Relaxed structures from a DFT study of one Li atom on free-standing monolayer 1H-WSe2 with two neighbouring Se vacancies in the upper face

They can include metastable forms and reference structures, such as a clean host or a free molecule. Learned potentials proposed many of the starting structures, and made any amorphous part.

A slab (LiSe52W27, net moment 1 μB), relaxed in r2SCAN+rVV10:
80
Lattice="14.8463 8.5715 0 -14.8463 8.5715 0 0 0 17" pbc="T T F"
Se -0.875 1.488 6.43
Se 0.78 15.697 6.505
Se 2.432 1.429 6.698
Se -2.51 4.319 6.692
Se 0.83 4.299 6.695
Se -10.757 7.179 6.724
Se 12.395 7.182 6.656
Se 10.717 10.041 6.709
Se 2.495 12.831 6.674
Se -0.832 12.863 6.705
Se -5.789 4.314 6.768
Se 4.119 4.269 6.814
Se 7.42 4.302 6.834
Se 2.481 7.143 6.784
Se 5.783 7.137 6.821
Se -7.449 7.183 6.798
Se -4.15 7.185 6.788
Se -0.839 7.186 6.751
Se 9.091 7.166 6.794
Se -9.112 10.03 6.823
Se -5.795 10.039 6.829
Se -2.49 10.036 6.791
Se 0.818 10.009 6.765
Se 4.135 9.99 6.782
Se 7.43 10.004 6.787
Se -4.114 12.896 6.801
Se 5.786 12.865 6.76
W 14.125 8.272 8.136
W 0.641 2.314 8.252
W -2.362 2.363 8.267
W -12.579 8.031 8.294
W 0.878 13.884 8.261
W -4.127 5.249 8.42
W -0.837 5.232 8.361
W 2.445 5.219 8.434
W -7.436 5.261 8.441
W -9.135 8.112 8.449
W -2.48 8.12 8.444
W 0.818 8.103 8.431
W 10.814 8.155 8.383
W -0.812 10.994 8.424
W 2.471 10.976 8.413
W 5.777 10.967 8.443
W 9.095 10.98 8.425
W 4.09 13.829 8.373
W -2.402 13.9 8.392
W 4.027 2.35 8.459
W 5.758 5.236 8.491
W 9.096 5.276 8.475
W -5.794 8.119 8.473
W 4.119 8.098 8.464
W 7.448 8.115 8.468
W -7.453 10.971 8.498
W -4.116 10.996 8.473
Se 2.137 1.296 10.01
Se -2.421 4.209 10.013
Se 0.734 4.166 10.006
Se -10.907 7.157 10.026
Se 12.659 7.349 9.983
Se 10.874 10.046 10.02
Se 2.437 12.945 10.032
Se -0.731 12.994 10.03
Se -5.767 4.304 10.098
Se 4.058 4.256 10.127
Se -4.119 7.143 10.11
Se -0.83 7.114 10.074
Se 2.446 7.126 10.108
Se -7.474 7.159 10.118
Se 5.78 7.161 10.136
Se 9.172 7.21 10.1
Se -9.159 9.996 10.134
Se -5.775 10.028 10.143
Se -2.449 10.039 10.112
Se 0.827 10.024 10.088
Se 4.111 10.031 10.104
Se 7.453 10.033 10.111
Se -4.042 12.945 10.103
Se 5.733 12.895 10.08
Se 7.432 4.315 10.151
Li 0.569 15.619 10.57

A slab (LiSe52W27, net moment 1 μB), relaxed in r2SCAN+rVV10:
80
Lattice="14.8463 8.5715 0 -14.8463 8.5715 0 0 0 17" pbc="T T F"
Se 0.858 15.648 6.43
Se -0.855 1.405 6.506
Se 0.846 4.245 6.725
Se -2.479 4.324 6.675
Se -10.702 7.147 6.696
Se -12.385 9.97 6.698
Se 10.73 9.997 6.706
Se -0.785 12.839 6.709
Se 2.492 12.816 6.693
Se -2.423 15.721 6.656
Se 4.137 4.244 6.824
Se -5.762 4.282 6.765
Se 2.503 7.107 6.799
Se 5.803 7.111 6.83
Se 9.118 7.139 6.802
Se -7.413 7.155 6.785
Se -4.12 7.164 6.783
Se -0.805 7.157 6.761
Se -9.083 10.011 6.815
Se -5.767 10.017 6.822
Se -2.461 10.01 6.788
Se 0.848 9.979 6.769
Se 4.154 9.964 6.789
Se 7.453 9.975 6.792
Se 5.811 12.83 6.752
Se -7.404 12.853 6.835
Se -4.089 12.868 6.795
W -0.615 16.673 8.136
W 0.674 2.242 8.294
W -2.378 2.396 8.261
W -12.515 7.977 8.253
W 0.872 13.923 8.267
W -7.413 5.235 8.432
W -4.098 5.229 8.414
W -0.818 5.206 8.374
W -9.097 8.086 8.435
W -2.453 8.098 8.444
W 0.845 8.079 8.442
W 10.843 8.119 8.392
W 5.799 10.942 8.445
W 9.122 10.949 8.425
W -0.784 10.965 8.426
W 2.489 10.951 8.421
W 4.119 13.809 8.361
W -2.371 13.867 8.383
W 2.465 5.183 8.45
W 5.781 5.209 8.499
W -5.766 8.096 8.465
W 4.141 8.073 8.474
W 7.472 8.087 8.474
W -10.79 10.89 8.46
W -7.426 10.947 8.492
W -4.088 10.97 8.469
W -5.723 13.818 8.476
Se 0.752 4.125 10.027
Se -2.411 4.215 10.033
Se -10.865 7.131 10.007
Se -12.648 9.781 10.011
Se 10.895 10.019 10.031
Se 2.44 12.949 10.013
Se -0.703 12.972 10.021
Se -2.146 15.867 9.984
Se 4.084 4.22 10.135
Se -5.745 4.282 10.088
Se -7.445 7.133 10.108
Se -4.097 7.122 10.105
Se -0.806 7.095 10.081
Se 2.47 7.098 10.119
Se 5.804 7.135 10.144
Se 9.196 7.176 10.104
Se -9.125 9.964 10.128
Se -5.748 10.002 10.137
Se -2.424 10.016 10.112
Se 0.851 10.004 10.098
Se 4.133 10.012 10.111
Se 7.476 10.009 10.113
Se -4.01 12.916 10.101
Se 5.753 12.874 10.075
Se -7.386 12.857 10.152
Li -1.025 1.256 10.57

A slab (LiSe52W27, net moment 1 μB), relaxed in r2SCAN+rVV10:
80
Lattice="14.8463 8.5715 0 -14.8463 8.5715 0 0 0 17" pbc="T T F"
Li -12.298 8.133 5.975
Se -0.892 1.447 7.317
Se 0.758 15.632 7.317
Se 12.406 7.174 7.539
Se 2.484 12.798 7.546
Se 2.426 1.449 7.568
Se -5.782 4.291 7.649
Se -2.51 4.311 7.569
Se 0.822 4.295 7.567
Se -10.699 7.135 7.576
Se -0.835 7.172 7.633
Se 0.824 9.981 7.643
Se 10.719 10.024 7.592
Se -0.819 12.828 7.581
Se 5.801 12.826 7.628
Se 4.126 4.262 7.69
Se 7.43 4.292 7.712
Se 2.485 7.123 7.669
Se 5.788 7.12 7.704
Se 9.097 7.148 7.674
Se -7.421 7.16 7.665
Se -4.138 7.166 7.667
Se -9.092 10.022 7.681
Se -5.782 10.023 7.702
Se -2.486 10.014 7.667
Se 4.141 9.964 7.663
Se 7.437 9.979 7.669
Se -4.107 12.879 7.671
W 14.192 8.213 9.005
W 0.602 2.318 9.125
W -2.356 2.37 9.147
W -12.57 7.975 9.109
W 0.879 13.887 9.126
W -0.837 5.22 9.242
W 4.095 13.794 9.228
W -7.434 5.242 9.313
W -4.123 5.234 9.301
W 2.444 5.193 9.312
W -9.11 8.103 9.304
W -5.782 8.102 9.347
W -2.475 8.105 9.326
W 0.823 8.084 9.315
W 4.124 8.078 9.348
W 10.817 8.141 9.263
W -10.801 10.902 9.318
W 5.783 10.944 9.322
W -4.107 10.982 9.348
W -0.806 10.967 9.301
W 2.473 10.953 9.289
W 9.098 10.96 9.307
W -2.385 13.874 9.257
W 5.763 5.218 9.37
W 9.109 5.259 9.353
W 7.455 8.092 9.351
W -7.445 10.953 9.366
Se 2.12 1.234 10.831
Se 12.694 7.333 10.821
Se 0.729 4.141 10.892
Se -2.419 4.2 10.902
Se -10.909 7.143 10.856
Se 10.885 10.032 10.902
Se 2.426 12.943 10.892
Se -0.712 12.982 10.892
Se 4.059 4.221 10.999
Se -5.767 4.287 10.975
Se -7.47 7.144 10.986
Se -4.114 7.127 10.991
Se -0.826 7.099 10.958
Se 2.45 7.1 10.988
Se 5.785 7.139 11.02
Se 9.184 7.19 10.982
Se -9.156 9.973 10.999
Se -5.768 10.013 11.016
Se -2.445 10.025 10.993
Se 0.833 10.009 10.97
Se 4.113 10.015 10.985
Se 7.457 10.012 10.994
Se -7.405 12.865 11.025
Se -4.023 12.932 10.977
Se 5.729 12.879 10.95

A slab (LiSe52W27, net moment 1 μB), relaxed in r2SCAN+rVV10:
80
Lattice="14.8463 8.5715 0 -14.8463 8.5715 0 0 0 17" pbc="T T F"
Li 12.168 8.976 5.912
Se -0.858 1.448 7.384
Se 0.821 15.653 7.395
Se -2.506 4.325 7.618
Se 0.84 4.286 7.636
Se -10.727 7.153 7.638
Se -12.396 9.981 7.623
Se -0.806 12.827 7.647
Se 2.479 12.816 7.628
Se -2.404 15.723 7.623
Se -5.795 4.306 7.704
Se 2.487 7.128 7.73
Se 9.093 7.141 7.731
Se -7.44 7.164 7.731
Se -4.145 7.168 7.727
Se -0.829 7.171 7.693
Se -2.487 10.011 7.728
Se 0.827 9.985 7.708
Se 4.13 9.973 7.728
Se 7.414 9.984 7.726
Se 10.697 10.038 7.657
Se 5.784 12.843 7.697
Se -4.115 12.864 7.73
Se 4.124 4.253 7.755
Se 7.422 4.284 7.776
Se 5.782 7.119 7.767
Se -9.104 10.015 7.756
Se -5.793 10.018 7.765
W -0.609 16.778 9.083
W 0.648 2.288 9.188
W -2.363 2.387 9.195
W -12.546 7.987 9.194
W 0.864 13.901 9.205
W -0.833 5.216 9.298
W 10.812 8.135 9.32
W -2.392 13.847 9.32
W 4.093 13.816 9.306
W 4.031 2.329 9.39
W -7.438 5.245 9.377
W -4.124 5.231 9.355
W 2.451 5.202 9.375
W 5.761 5.217 9.434
W -9.125 8.093 9.378
W -5.79 8.1 9.41
W -2.475 8.1 9.384
W 0.824 8.086 9.377
W 4.122 8.083 9.411
W 7.453 8.095 9.407
W -7.449 10.95 9.434
W -4.114 10.974 9.408
W -0.807 10.965 9.364
W 2.468 10.958 9.361
W 5.773 10.95 9.385
W 9.077 10.97 9.359
W -5.739 13.826 9.412
Se 2.135 1.238 10.926
Se 0.739 4.133 10.942
Se 10.877 10.038 10.942
Se -2.15 15.891 10.871
Se -2.416 4.197 10.959
Se -5.769 4.287 11.033
Se -10.902 7.146 10.951
Se -4.116 7.122 11.048
Se -0.825 7.094 11.016
Se 9.185 7.19 11.037
Se 0.828 10.007 11.037
Se -4.031 12.922 11.04
Se 5.727 12.882 11.018
Se -0.724 12.971 10.962
Se 2.42 12.95 10.965
Se 4.059 4.228 11.067
Se 7.441 4.295 11.088
Se -7.473 7.142 11.054
Se 2.45 7.105 11.054
Se 5.787 7.143 11.079
Se -9.159 9.974 11.068
Se -5.772 10.008 11.081
Se -2.448 10.018 11.052
Se 4.11 10.018 11.052
Se 7.453 10.016 11.051

A slab (LiSe52W27, net moment 1 μB), relaxed in r2SCAN+rVV10:
80
Lattice="14.8463 8.5715 0 -14.8463 8.5715 0 0 0 17" pbc="T T F"
Li 0.908 0.527 5.905
Se -0.915 1.45 7.386
Se 0.796 15.629 7.386
Se 2.451 1.417 7.649
Se -2.52 4.325 7.628
Se 0.826 4.283 7.64
Se -10.726 7.148 7.64
Se 12.409 7.167 7.605
Se 2.483 12.802 7.629
Se -5.792 4.295 7.715
Se 2.482 7.124 7.739
Se 9.094 7.148 7.74
Se -7.437 7.162 7.738
Se -4.149 7.172 7.734
Se -0.837 7.171 7.701
Se -2.49 10.014 7.737
Se 0.822 9.983 7.715
Se 4.135 9.968 7.735
Se 7.425 9.983 7.736
Se 10.699 10.024 7.654
Se -0.817 12.829 7.655
Se 5.79 12.836 7.701
Se -4.111 12.876 7.74
Se 4.126 4.264 7.758
Se 7.426 4.289 7.783
Se 5.784 7.122 7.773
Se -9.093 10.016 7.758
Se -5.788 10.023 7.773
W 14.197 8.199 9.072
W 0.612 2.297 9.195
W -2.379 2.384 9.204
W -12.552 7.955 9.195
W 0.873 13.895 9.205
W -0.841 5.215 9.306
W 10.817 8.143 9.325
W 4.094 13.81 9.306
W -2.388 13.871 9.326
W 4.048 2.339 9.391
W -7.438 5.243 9.384
W -4.129 5.237 9.365
W 2.444 5.194 9.38
W 5.76 5.22 9.44
W 9.106 5.259 9.421
W -9.128 8.094 9.38
W -5.791 8.104 9.418
W -2.48 8.103 9.393
W 0.819 8.083 9.385
W 4.12 8.079 9.418
W 7.451 8.095 9.418
W 5.776 10.947 9.393
W -7.447 10.953 9.44
W -4.112 10.98 9.418
W -0.81 10.966 9.372
W 2.469 10.952 9.365
W 9.09 10.962 9.372
Se 2.133 1.233 10.906
Se 12.694 7.331 10.886
Se 0.727 4.13 10.953
Se -2.426 4.199 10.965
Se -5.77 4.287 11.043
Se -10.907 7.139 10.953
Se -0.831 7.093 11.024
Se 9.183 7.193 11.046
Se 0.826 10.006 11.043
Se 10.88 10.035 10.963
Se -4.027 12.931 11.046
Se 2.422 12.946 10.966
Se 5.726 12.88 11.024
Se -0.717 12.98 10.963
Se 4.058 4.227 11.072
Se 7.439 4.297 11.095
Se -7.476 7.143 11.058
Se -4.12 7.127 11.058
Se 2.446 7.1 11.058
Se 5.784 7.142 11.088
Se -9.159 9.975 11.072
Se -5.771 10.013 11.088
Se -2.449 10.022 11.062
Se 4.11 10.014 11.058
Se 7.453 10.014 11.062

A slab (LiSe52W27, net moment 1 μB), relaxed in r2SCAN+rVV10:
80
Lattice="14.8463 8.5715 0 -14.8463 8.5715 0 0 0 17" pbc="T T F"
Se -0.86 1.733 6.584
Se -2.738 15.524 6.706
Se -2.527 4.471 6.848
Se 2.393 1.447 6.939
Se 0.857 4.4 6.916
Se -10.611 7.073 6.868
Se 10.694 10.028 6.858
Se -5.779 4.307 6.973
Se 8.957 7.094 6.973
Se -7.394 7.162 7.021
Se -4.143 7.223 7.028
Se -0.829 7.245 7.007
Se 7.408 9.964 7.003
Se -4.188 12.806 7.043
Se 2.525 12.815 6.962
Se 5.814 12.817 7.003
Se -0.808 12.858 7.022
Se 4.096 4.227 7.101
Se 7.366 4.264 7.094
Se 2.477 7.148 7.07
Se 5.732 7.096 7.082
Se -9.131 10.018 7.074
Se -5.817 10.025 7.088
Se -2.488 10.049 7.073
Se 0.831 10.02 7.057
Se 4.133 9.961 7.05
Se 0.66 15.767 7.123
Li 13.453 8.451 7.828
W -2.396 2.543 8.371
W 0.599 2.475 8.459
W -12.274 8.013 8.485
W 10.681 8.091 8.494
W -4.123 5.272 8.636
W -0.841 5.278 8.587
W 9.097 10.954 8.604
W -2.483 13.812 8.607
W 4.149 13.797 8.627
W -7.402 5.24 8.665
W 2.431 5.217 8.714
W 9.051 5.245 8.71
W -9.078 8.074 8.668
W -5.786 8.109 8.725
W -2.485 8.132 8.708
W 0.821 8.116 8.716
W 4.116 8.081 8.745
W 7.411 8.081 8.703
W -10.858 10.858 8.715
W 5.797 10.928 8.689
W -4.151 10.963 8.749
W -0.809 10.991 8.724
W 2.499 10.952 8.7
W 0.927 13.813 8.659
W 5.729 5.208 8.769
W -7.477 10.943 8.762
W 0.36 16.13 9.574
Se 12.67 7.387 9.938
Se 10.925 10.036 10.122
Se -2.429 4.239 10.229
Se 1.908 1.188 10.271
Se 0.693 4.209 10.281
Se -5.739 4.262 10.303
Se -10.768 7.121 10.283
Se -0.84 7.124 10.337
Se 9.149 7.194 10.315
Se 7.491 10.01 10.335
Se 5.792 12.858 10.321
Se -0.8 12.978 10.337
Se 4.028 4.194 10.395
Se 7.41 4.288 10.416
Se -7.441 7.123 10.359
Se -4.119 7.129 10.361
Se 2.442 7.119 10.393
Se 5.773 7.137 10.408
Se -9.178 9.944 10.381
Se -5.804 10 10.416
Se -2.466 10.029 10.394
Se 0.841 10.026 10.383
Se 4.147 10.008 10.381
Se -4.098 12.92 10.357
Se 2.525 12.894 10.351

A slab (LiSe52W27, net moment 1 μB), relaxed in r2SCAN+rVV10:
80
Lattice="14.8463 8.5715 0 -14.8463 8.5715 0 0 0 17" pbc="T T F"
Li 13.964 8.07 5.923
Se -0.887 1.501 7.38
Se 0.843 15.645 7.381
Se 2.446 1.428 7.603
Se -2.52 4.337 7.61
Se 0.833 4.298 7.625
Se -10.721 7.167 7.625
Se 12.394 7.17 7.606
Se 10.694 10.039 7.626
Se -0.819 12.835 7.625
Se 2.485 12.814 7.608
Se -5.795 4.309 7.695
Se 4.119 4.268 7.742
Se 2.481 7.137 7.719
Se -7.438 7.173 7.719
Se -4.15 7.181 7.716
Se -0.837 7.177 7.683
Se 9.081 7.158 7.719
Se -9.104 10.027 7.742
Se -2.494 10.019 7.716
Se 0.821 9.992 7.695
Se 4.131 9.98 7.716
Se 7.418 9.996 7.716
Se -4.119 12.879 7.719
Se 5.784 12.852 7.684
Se 7.419 4.298 7.763
Se 5.777 7.131 7.754
Se -5.796 10.031 7.754
W 14.221 8.226 9.054
W 0.649 2.297 9.175
W -2.395 2.389 9.183
W -12.547 8.01 9.175
W 0.859 13.893 9.181
W -4.13 5.246 9.347
W -0.841 5.221 9.289
W 10.8 8.163 9.304
W -0.814 10.977 9.348
W 2.466 10.966 9.346
W 9.087 10.973 9.349
W 4.088 13.826 9.289
W -2.39 13.865 9.304
W 4.028 2.341 9.374
W 2.445 5.212 9.364
W 5.757 5.23 9.422
W -7.441 5.255 9.366
W 9.102 5.27 9.4
W -9.124 8.105 9.365
W -5.793 8.112 9.4
W -2.481 8.111 9.374
W 0.818 8.094 9.366
W 4.116 8.092 9.4
W 7.444 8.106 9.397
W -7.452 10.964 9.422
W -4.117 10.987 9.397
W 5.771 10.961 9.373
Se 12.694 7.344 10.849
Se 2.137 1.249 10.911
Se 0.733 4.141 10.932
Se -2.428 4.207 10.947
Se -10.907 7.158 10.931
Se 10.869 10.045 10.946
Se -0.725 12.985 10.945
Se 2.416 12.958 10.946
Se -5.772 4.297 11.022
Se -4.121 7.136 11.04
Se -0.831 7.102 11.005
Se 2.444 7.115 11.043
Se -7.475 7.153 11.043
Se 9.177 7.204 11.025
Se -2.451 10.031 11.04
Se 0.822 10.018 11.022
Se 4.106 10.028 11.039
Se 7.449 10.027 11.04
Se -4.032 12.938 11.026
Se 5.722 12.894 11.005
Se 4.055 4.238 11.053
Se 7.436 4.308 11.077
Se 5.779 7.153 11.069
Se -9.162 9.986 11.053
Se -5.775 10.022 11.07
